Relaxed structures from a DFT study of H2O adsorbed on fluorinated β-Ga2O3(010), with 2.9 terminal F and 8.7 bridging F per nm²

They can include metastable forms and reference structures, such as a clean host or a free molecule. Learned potentials proposed many of the starting structures, and made any amorphous part.

A slab (F32Ga48H2O57), relaxed in r2SCAN+rVV10 with the first 48 atoms held:
139
Lattice="11.595 0 0 -2.9132 11.8541 0 0 0 27" pbc="T T F"
F 0.421 1.846 5.002
F 6.207 1.847 5.006
F 2.45 10.017 5.001
F 8.243 10.016 5
F 1.438 5.93 5.186
F 7.235 5.929 5.186
F 4.337 5.929 5.371
F 10.134 5.93 5.371
Ga 0.072 5.023 6.224
Ga 5.868 5.022 6.224
Ga 2.802 6.839 6.224
Ga 8.6 6.838 6.224
F 1.545 0.019 6.572
F 7.342 0.02 6.572
Ga 1.179 1.976 6.566
Ga 6.975 1.976 6.567
O 1.456 3.825 6.609
F 4.438 3.794 6.647
O 7.253 3.825 6.608
F 10.237 3.793 6.646
O 1.418 8.035 6.608
O 7.216 8.034 6.609
F -1.565 8.067 6.646
F 4.232 8.066 6.645
Ga 1.692 9.885 6.566
Ga 7.489 9.884 6.566
F 1.327 11.842 6.574
F 7.125 11.844 6.573
O 0.003 5.939 7.832
O 2.871 5.923 7.832
O 5.801 5.938 7.832
O 8.669 5.922 7.832
O 2.711 2.022 7.922
O 8.508 2.022 7.923
Ga 2.882 4.02 7.894
Ga 8.68 4.019 7.893
Ga -0.009 7.841 7.893
Ga 5.79 7.84 7.894
O 0.161 9.838 7.921
O 5.959 9.839 7.92
Ga 4.268 1.071 8.055
Ga 10.066 1.071 8.054
O 0.104 1.823 8.086
O 5.9 1.823 8.087
O 2.77 10.037 8.085
O 8.567 10.038 8.085
Ga -1.396 10.79 8.053
Ga 4.402 10.79 8.053
Ga -0.032 4.847 9.318
Ga 5.763 4.848 9.319
Ga 2.913 7.013 9.321
Ga 8.703 7.013 9.32
O 4.158 3.969 9.373
O 9.957 3.969 9.372
O -1.285 7.891 9.375
O 4.515 7.899 9.373
O 1.537 3.844 9.47
O 7.337 3.848 9.468
O 1.336 8.007 9.467
O 7.137 8.023 9.472
O 4.268 0.056 9.586
O 10.062 0.077 9.612
Ga 1.336 1.852 9.564
Ga 7.142 1.856 9.562
Ga 1.532 9.999 9.558
Ga 7.329 10.019 9.569
O -1.386 11.796 9.586
O 4.404 11.801 9.584
O 5.861 5.885 10.849
Ga 2.983 4.071 10.89
Ga 8.784 4.076 10.881
O 0.064 5.864 10.861
O 2.81 5.985 10.857
O 8.61 5.992 10.863
Ga -0.109 7.777 10.888
Ga 5.692 7.802 10.893
O 2.794 2.082 10.978
O 8.59 2.084 10.997
O 0.086 9.766 10.983
O 5.884 9.79 10.991
Ga 4.363 1.079 11.126
O 0.173 1.948 11.085
O 5.966 1.967 11.075
O 2.706 9.884 11.074
O 8.487 9.933 11.096
Ga -1.483 10.776 11.13
Ga 4.305 10.777 11.123
Ga 10.16 1.071 11.191
O 4.224 4.118 12.367
O 10.018 4.114 12.373
Ga 0.065 4.847 12.389
Ga 5.844 4.886 12.383
Ga 2.819 6.989 12.393
Ga 8.61 7.016 12.389
O -1.343 7.737 12.369
O 4.451 7.736 12.366
O 1.625 3.908 12.521
O 7.399 3.936 12.503
O 1.259 7.934 12.526
O 7.053 7.954 12.527
O 7.252 0.01 12.61
Ga 1.453 1.893 12.561
Ga 7.235 1.913 12.555
Ga 1.431 9.939 12.552
Ga 7.233 9.982 12.599
O -1.415 11.847 12.62
O 1.429 11.841 12.612
O 10.13 0.041 12.74
F -0.06 2.135 13.784
O 2.883 2.101 13.838
F 5.685 2.154 13.804
Ga 8.882 3.989 13.84
F 2.979 9.7 13.803
O 5.791 9.743 13.84
F 8.792 9.692 13.783
O 8.614 2.152 13.863
Ga 3.142 3.95 13.878
F 0.088 5.917 13.882
F 2.786 5.915 13.878
F 5.893 5.937 13.884
F 8.582 5.926 13.882
Ga -0.257 7.885 13.88
Ga 5.529 7.901 13.882
O 0.026 9.729 13.854
Ga 4.273 0.906 14.219
Ga -1.339 10.927 14.233
Ga 4.394 10.935 14.211
Ga 10.014 0.985 14.376
F -2.713 11.781 15.148
F 2.87 11.853 15.067
F 0.066 11.843 15.273
F 5.664 11.829 15.271
F 3.811 4.091 15.484
F 9.617 4.143 15.469
F -0.993 7.732 15.456
F 4.79 7.753 15.456
H 10.069 2.777 16.04
O 10.298 1.805 16.127
H -0.372 1.726 16.392
